Relaxed structures from a DFT study of Co on Ru's site at the coherent twin boundary on (111) in Ru (Fm-3m)

They can include metastable forms and reference structures, such as a clean host or a free molecule. Learned potentials proposed many of the starting structures, and made any amorphous part.

A guest at one site (CoRu191, net moment 1.7 μB), relaxed in r2SCAN:
192
Lattice="8.0305 -4.6364 0 0 9.2729 0 0 0 34.8831" pbc="T T T"
Ru 4.015 -2.318 0.041
Ru 6.694 -2.322 0.041
Co 0 0 0.041
Ru 2.672 0 0.041
Ru 5.354 0 0.041
Ru 1.336 2.314 0.041
Ru 4.015 2.318 0.041
Ru 6.694 2.322 0.041
Ru 0 4.636 0.041
Ru 2.677 4.636 0.041
Ru 5.358 4.636 0.041
Ru 1.336 6.959 0.041
Ru 5.357 -3.093 2.226
Ru 1.334 -0.77 2.222
Ru 4.016 -0.77 2.232
Ru 6.689 -0.773 2.232
Ru 0 1.54 2.222
Ru 2.673 1.543 2.226
Ru 5.355 1.543 2.232
Ru 1.341 3.863 2.232
Ru 4.014 3.866 2.232
Ru 6.697 3.866 2.222
Ru 0 6.186 2.226
Ru 2.675 6.18 2.232
Ru 6.693 -3.864 4.396
Ru 2.668 -1.54 4.38
Ru 5.349 -1.544 4.397
Ru 1.337 0.772 4.396
Ru 4.019 0.776 4.397
Ru 6.693 0.768 4.397
Ru 0 3.081 4.38
Ru 2.682 3.093 4.397
Ru 5.363 3.096 4.38
Ru 1.338 5.404 4.397
Ru 4.011 5.412 4.397
Ru 0 7.729 4.396
Ru 4.018 -2.32 6.623
Ru 6.691 -2.32 6.619
Ru 0 0 6.623
Ru 2.676 0.002 6.619
Ru 5.354 0 6.617
Ru 1.34 2.317 6.619
Ru 4.013 2.317 6.623
Ru 6.694 2.318 6.619
Ru 0 4.639 6.623
Ru 2.677 4.636 6.617
Ru 5.354 4.638 6.619
Ru 1.337 6.954 6.619
Ru 5.353 -3.091 8.757
Ru 1.339 -0.773 8.759
Ru 4.015 -0.773 8.759
Ru 6.692 -0.773 8.759
Ru 0 1.546 8.759
Ru 2.677 1.546 8.757
Ru 5.354 1.545 8.759
Ru 1.338 3.864 8.759
Ru 4.015 3.864 8.759
Ru 6.692 3.864 8.759
Ru 0 6.182 8.757
Ru 2.677 6.182 8.759
Ru 4.015 -2.318 10.897
Ru 6.692 -2.318 10.896
Ru 0 0 10.896
Ru 2.677 0 10.896
Ru 5.354 0 10.897
Ru 1.339 2.318 10.896
Ru 4.015 2.318 10.897
Ru 6.692 2.318 10.896
Ru 0 4.637 10.897
Ru 2.677 4.636 10.897
Ru 5.353 4.636 10.896
Ru 1.339 6.954 10.896
Ru 6.692 -3.864 13.124
Ru 2.677 -1.545 13.123
Ru 5.354 -1.545 13.124
Ru 1.338 0.773 13.124
Ru 4.015 0.773 13.124
Ru 6.692 0.773 13.124
Ru 0 3.091 13.123
Ru 2.677 3.091 13.124
Ru 5.354 3.091 13.123
Ru 1.338 5.409 13.124
Ru 4.015 5.409 13.124
Ru 0 7.727 13.124
Ru 5.354 -3.091 15.29
Ru 1.338 -0.773 15.29
Ru 4.015 -0.773 15.291
Ru 6.692 -0.773 15.291
Ru 0 1.545 15.29
Ru 2.677 1.545 15.29
Ru 5.354 1.546 15.291
Ru 1.338 3.864 15.291
Ru 4.015 3.864 15.291
Ru 6.692 3.864 15.29
Ru 0 6.182 15.29
Ru 2.677 6.182 15.291
Ru 4.015 -2.318 17.482
Ru 6.692 -2.318 17.482
Ru 0 0 17.482
Ru 2.677 0 17.482
Ru 5.354 0 17.482
Ru 1.338 2.318 17.482
Ru 4.015 2.318 17.482
Ru 6.692 2.318 17.482
Ru 0 4.636 17.482
Ru 2.677 4.636 17.482
Ru 5.354 4.636 17.482
Ru 1.338 6.955 17.482
Ru 6.692 -3.864 19.674
Ru 2.677 -1.545 19.675
Ru 5.354 -1.546 19.674
Ru 1.338 0.773 19.674
Ru 4.015 0.773 19.674
Ru 6.692 0.773 19.674
Ru 0 3.091 19.675
Ru 2.677 3.091 19.674
Ru 5.354 3.091 19.675
Ru 1.338 5.409 19.674
Ru 4.015 5.409 19.674
Ru 0 7.728 19.674
Ru 5.354 -3.091 21.842
Ru 1.338 -0.773 21.841
Ru 4.015 -0.773 21.841
Ru 6.692 -0.773 21.841
Ru 0 1.546 21.841
Ru 2.677 1.545 21.842
Ru 5.354 1.545 21.841
Ru 1.338 3.864 21.841
Ru 4.015 3.864 21.841
Ru 6.692 3.864 21.841
Ru 0 6.182 21.842
Ru 2.677 6.182 21.841
Ru 4.015 -2.318 24.068
Ru 6.692 -2.318 24.069
Ru 0 0 24.069
Ru 2.677 0 24.069
Ru 5.354 0 24.068
Ru 1.339 2.318 24.069
Ru 4.015 2.318 24.068
Ru 6.692 2.318 24.069
Ru 0 4.636 24.068
Ru 2.677 4.636 24.068
Ru 5.353 4.636 24.069
Ru 1.339 6.954 24.069
Ru 6.692 -3.864 26.206
Ru 2.677 -1.546 26.208
Ru 5.354 -1.545 26.206
Ru 1.339 0.773 26.206
Ru 4.015 0.773 26.206
Ru 6.692 0.773 26.206
Ru 0 3.091 26.208
Ru 2.677 3.091 26.206
Ru 5.353 3.091 26.208
Ru 1.338 5.409 26.206
Ru 4.015 5.409 26.206
Ru 0 7.727 26.206
Ru 4.013 -2.317 28.342
Ru 6.694 -2.318 28.346
Ru 0 0 28.342
Ru 2.676 -0.002 28.346
Ru 5.354 0 28.348
Ru 1.337 2.319 28.346
Ru 4.018 2.32 28.342
Ru 6.691 2.32 28.346
Ru 0 4.634 28.342
Ru 2.677 4.636 28.348
Ru 5.354 4.635 28.346
Ru 1.34 6.956 28.346
Ru 5.363 -3.096 30.585
Ru 1.337 -0.772 30.569
Ru 4.019 -0.776 30.568
Ru 6.693 -0.768 30.568
Ru 0 1.544 30.569
Ru 2.668 1.54 30.585
Ru 5.349 1.544 30.568
Ru 1.338 3.869 30.568
Ru 4.011 3.86 30.568
Ru 6.693 3.864 30.569
Ru 0 6.192 30.585
Ru 2.682 6.18 30.568
Ru 6.697 -3.866 32.743
Ru 2.673 -1.543 32.738
Ru 5.355 -1.543 32.732
Ru 1.334 0.77 32.743
Ru 4.016 0.77 32.732
Ru 6.689 0.773 32.732
Ru 0 3.087 32.738
Ru 2.675 3.093 32.732
Ru 5.357 3.093 32.738
Ru 1.341 5.41 32.732
Ru 4.014 5.407 32.732
Ru 0 7.733 32.743
